Relaxed structures: P-3m1 HfSe2(0001) on P63/mmc BN(0001)

4 cells of HfSe2(0001) on 9 of BN(0001), with [1-210] along [11-20]; the film is strained by +0.0% and +0.0% in the plane and +0.4% along its normal. The learned potential PET-MAD placed the film on the substrate, for up to three pairs of terminations. DFT then relaxed up to 6 Å on each side of the interface, with the rest of the substrate held and the rest of the film rigid, and the same atoms of each slab alone.

The strained slab of P-3m1 HfSe2(0001) alone (16 Hf and 32 Se atoms), relaxed in r2SCAN+rVV10:
48
Lattice="7.5069 0 0 -3.7534 6.5011 0 0 0 35.84" pbc="T T F"
Se 0.939 0.236 7.03
Se 4.693 0.235 7.03
Se -0.937 3.487 7.029
Se 2.816 3.486 7.029
Hf 0.939 2.402 8.588
Hf 4.693 2.402 8.587
Hf -0.937 5.652 8.588
Hf 2.816 5.652 8.588
Se 2.816 1.32 10.145
Se 6.569 1.319 10.145
Se 0.939 4.57 10.146
Se 4.693 4.57 10.145
Se 0.942 0.237 13.249
Se 4.696 0.237 13.249
Se -0.934 3.488 13.249
Se 2.819 3.488 13.249
Hf 0.942 2.404 14.806
Hf 4.696 2.404 14.806
Hf -0.934 5.655 14.806
Hf 2.819 5.655 14.806
Se 2.819 1.321 16.363
Se 6.573 1.321 16.363
Se 0.942 4.571 16.363
Se 4.696 4.571 16.363
Se 0.942 0.237 19.466
Se 4.696 0.237 19.466
Se -0.934 3.488 19.466
Se 2.819 3.488 19.466
Hf 0.942 2.404 21.023
Hf 4.696 2.404 21.023
Hf -0.934 5.655 21.023
Hf 2.819 5.655 21.023
Se 2.819 1.321 22.58
Se 6.573 1.321 22.58
Se 0.942 4.571 22.58
Se 4.696 4.571 22.58
Se 0.939 0.233 25.7
Se 4.693 0.233 25.7
Se -0.937 3.484 25.7
Se 2.816 3.484 25.7
Hf 0.945 2.394 27.251
Hf 4.699 2.394 27.251
Hf -0.931 5.645 27.251
Hf 2.822 5.645 27.251
Se 2.818 1.318 28.805
Se 6.572 1.318 28.805
Se 0.942 4.568 28.805
Se 4.695 4.568 28.805
